Relaxed structures: Pm-3m YbPd(110) on Pm-3n Mo3Ge(110)

2 cells of YbPd(110) on 1 of Mo3Ge(110), with [1-10] along [001]; the film is strained by +2.9% and +2.9% in the plane and −2.8% along its normal. The learned potential PET-MAD placed the film on the substrate, for up to three pairs of terminations. DFT then relaxed up to 6 Å on each side of the interface, with the rest of the substrate held and the rest of the film rigid, and the same atoms of each slab alone.

The interface (8 Ge, 24 Mo, 10 Pd and 10 Yb atoms), relaxed in r2SCAN+rVV10:
52
Lattice="4.9318 0 0 0 6.9746 0 0 0 38.4" pbc="T T F"
Ge 2.468 3.52 6.793
Ge 0.006 6.944 6.791
Mo 0.003 4.245 7.544
Mo 2.471 6.223 7.55
Mo 1.237 1.746 8.457
Mo 3.703 1.745 8.457
Mo 2.468 4.424 9.279
Mo 0.002 6.04 9.275
Ge 2.47 0.001 10.153
Ge 0.004 3.49 10.152
Mo 0.002 0.881 11.005
Mo 2.469 2.608 11.006
Mo 1.233 5.231 11.878
Mo 3.699 5.231 11.878
Mo 2.466 0.872 12.749
Mo 0 2.615 12.749
Ge 0 0 13.621
Ge 2.466 3.487 13.621
Mo 0 4.377 14.489
Mo 2.466 6.095 14.494
Mo 1.231 1.742 15.355
Mo 3.701 1.742 15.355
Mo 2.467 4.337 16.255
Mo 0.001 6.127 16.25
Ge 0.001 3.49 17.042
Ge 2.467 6.967 17.066
Mo 2.467 2.575 18.027
Mo 0.001 0.88 18.097
Mo 1.216 5.225 18.797
Mo 3.717 5.225 18.798
Mo 2.469 0.734 19.606
Mo 0.003 2.758 19.566
Pd 2.469 3.218 20.823
Yb 0.003 0.709 21.542
Pd 2.469 5.938 21.492
Yb 0.004 4.387 21.821
Yb 2.471 0.932 23.847
Yb 2.471 4.39 24.017
Pd 0.005 2.573 24.094
Pd 0.006 6.184 24.091
Yb 0.007 0.899 26.416
Pd 2.472 2.643 26.416
Yb 0.007 4.387 26.416
Pd 2.472 6.13 26.416
Yb 2.467 0.899 28.828
Yb 2.467 4.386 28.828
Pd 4.931 2.644 29.013
Pd 4.931 6.131 29.013
Pd 2.458 2.644 31.067
Pd 2.458 6.131 31.067
Yb 4.931 0.9 31.466
Yb 4.931 4.387 31.466

The strained slab of Pm-3m YbPd(110) alone (10 Pd and 10 Yb atoms), relaxed in r2SCAN+rVV10:
20
Lattice="4.9318 0 0 0 6.9746 0 0 0 24" pbc="T T F"
Yb 0.004 0.944 7.075
Yb 0.004 4.431 7.075
Pd 2.47 2.688 7.356
Pd 2.47 6.175 7.356
Pd 0.005 2.688 9.497
Pd 0.006 6.175 9.497
Yb 2.472 0.944 9.602
Yb 2.472 4.431 9.602
Yb 0.009 0.945 11.999
Pd 2.475 2.688 11.999
Yb 0.009 4.432 11.999
Pd 2.475 6.176 11.999
Yb 2.47 0.944 14.412
Yb 2.47 4.431 14.412
Pd 0.002 2.689 14.596
Pd 0.002 6.176 14.596
Pd 2.461 2.689 16.65
Pd 2.461 6.176 16.65
Yb 0.002 0.945 17.049
Yb 0.002 4.432 17.049

The interface (8 Ge, 24 Mo, 10 Pd and 10 Yb atoms), relaxed in r2SCAN+rVV10:
52
Lattice="4.9318 0 0 0 6.9746 0 0 0 38.4" pbc="T T F"
Ge 0.005 6.923 6.618
Mo 2.47 6.343 7.435
Mo 0.005 4.271 7.51
Mo 1.21 1.716 8.35
Mo 3.726 1.714 8.346
Mo 2.465 4.377 8.959
Mo 0 6.028 9.116
Ge 0.001 3.48 10.022
Ge 2.469 6.945 10.017
Mo 2.466 2.63 10.816
Mo 0.001 0.874 10.856
Mo 1.235 5.219 11.712
Mo 3.692 5.219 11.713
Mo 2.466 0.872 12.578
Mo 0 2.615 12.578
Ge 0 0 13.45
Ge 2.466 3.487 13.45
Mo 0 4.359 14.322
Mo 2.466 6.103 14.322
Mo 1.23 1.741 15.19
Mo 3.702 1.742 15.19
Mo 2.466 4.345 16.066
Mo 0.001 6.113 16.07
Ge 2.467 0.007 16.887
Ge 0 3.463 16.915
Mo 2.466 2.54 17.805
Mo 0 0.826 17.944
Mo 1.234 5.245 18.594
Mo 3.699 5.244 18.595
Mo 2.472 0.72 19.476
Mo 4.93 2.721 19.461
Ge 2.464 3.464 20.261
Pd 2.475 5.704 21.353
Yb 0.013 0.234 21.481
Pd 2.49 1.714 21.985
Yb 0.003 3.865 21.989
Pd 0.003 1.789 24.177
Yb 2.471 6.969 24.202
Yb 2.469 3.55 24.293
Pd 0.004 5.38 24.333
Yb 0.004 0.079 26.665
Pd 2.47 1.822 26.665
Yb 0.004 3.566 26.665
Pd 2.47 5.31 26.665
Yb 2.465 0.078 29.077
Yb 2.465 3.566 29.077
Pd 4.929 1.823 29.262
Pd 4.929 5.31 29.262
Pd 2.456 1.823 31.315
Pd 2.456 5.31 31.315
Yb 4.929 0.079 31.715
Yb 4.929 3.566 31.715

The interface (8 Ge, 24 Mo, 10 Pd and 10 Yb atoms), relaxed in r2SCAN+rVV10:
52
Lattice="4.9318 0 0 0 6.9746 0 0 0 38.4" pbc="T T F"
Mo 0.162 4.133 6.857
Mo 2.599 6.33 6.861
Mo 1.219 1.722 7.724
Mo 3.687 1.771 7.723
Mo 2.457 4.404 8.275
Mo 4.918 6.061 8.271
Ge 4.929 3.504 9.36
Ge 2.462 6.961 9.361
Mo 4.931 0.849 10.146
Mo 2.467 2.639 10.147
Mo 1.234 5.23 11.009
Mo 3.699 5.231 11.012
Mo 2.466 0.872 11.888
Mo 0 2.615 11.888
Ge 0 0 12.76
Ge 2.466 3.487 12.76
Mo 0 4.359 13.632
Mo 2.466 6.103 13.632
Mo 1.231 1.743 14.49
Mo 3.696 1.744 14.494
Mo 2.467 4.343 15.358
Mo 4.93 6.119 15.358
Ge 2.474 0.017 16.243
Ge 4.924 3.47 16.243
Mo 0.013 0.945 17.111
Mo 2.453 2.542 17.111
Mo 1.232 5.231 17.903
Mo 3.698 5.231 17.925
Mo 2.45 0.688 18.91
Mo 0.013 2.798 18.91
Ge 4.923 0.075 19.543
Ge 2.471 3.413 19.542
Yb 1.232 5.232 21.41
Pd 3.632 0.094 21.697
Yb 1.231 1.744 21.691
Pd 3.762 3.396 21.696
Pd 1.218 3.55 23.978
Yb 3.696 5.233 23.979
Pd 1.241 6.915 23.979
Yb 3.696 1.745 24.075
Pd 3.697 0.002 26.423
Yb 1.231 1.745 26.423
Pd 3.697 3.489 26.423
Yb 1.231 5.232 26.423
Yb 3.692 1.745 28.835
Yb 3.692 5.232 28.835
Pd 1.224 0.002 29.02
Pd 1.224 3.49 29.02
Pd 3.682 0.002 31.073
Pd 3.682 3.489 31.073
Yb 1.224 1.745 31.473
Yb 1.224 5.233 31.473

The slab of Pm-3n Mo3Ge(110) alone (8 Ge and 24 Mo atoms), relaxed in r2SCAN+rVV10:
32
Lattice="4.9318 0 0 0 6.9746 0 0 0 25.92" pbc="T T F"
Mo 0.162 4.133 6.596
Mo 2.599 6.33 6.6
Mo 1.219 1.722 7.463
Mo 3.687 1.771 7.462
Mo 2.457 4.404 8.014
Mo 4.918 6.061 8.01
Ge 4.929 3.504 9.1
Ge 2.462 6.961 9.1
Mo 4.931 0.849 9.885
Mo 2.467 2.639 9.886
Mo 1.234 5.23 10.748
Mo 3.699 5.231 10.751
Mo 2.466 0.872 11.627
Mo 0 2.615 11.627
Ge 0 0 12.499
Ge 2.466 3.487 12.499
Mo 0 4.359 13.371
Mo 2.466 6.103 13.371
Mo 1.232 1.742 14.229
Mo 3.697 1.744 14.229
Mo 2.465 4.35 15.096
Mo 4.931 6.112 15.096
Ge 0 3.488 15.982
Ge 2.466 6.974 15.982
Mo 0 0.961 16.849
Mo 2.466 2.527 16.849
Mo 1.231 5.231 17.679
Mo 3.696 5.231 17.679
Mo 2.463 0.791 18.627
Mo 4.929 2.696 18.627
Ge 4.93 0.053 19.301
Ge 2.463 3.434 19.302
